Relaxed crystal structures

Li5Fe7O12 (P2/m), relaxed in r2SCAN+U:
{"group": "P2/m", "cell": {"a": 5.145, "b": 8.938, "c": 5.168, "beta": 109.48}, "sites": [["Fe", "1b", 0, 0.5, 0], ["Fe", "1d", 0.5, 0, 0], ["Fe", "2i", 0, 0.1692, 0], ["Fe", "2j", 0.5, 0.3345, 0], ["Fe", "1c", 0, 0, 0.5], ["Li", "1h", 0.5, 0.5, 0.5], ["Li", "2k", 0, 0.3386, 0.5], ["Li", "2l", 0.5, 0.1758, 0.5], ["O", "2m", 0.2239, 0, 0.2441], ["O", "2n", 0.7451, 0.5, 0.2291], ["O", "4o", 0.2443, 0.3341, 0.2296], ["O", "4o", 0.7462, 0.1735, 0.2318]]}
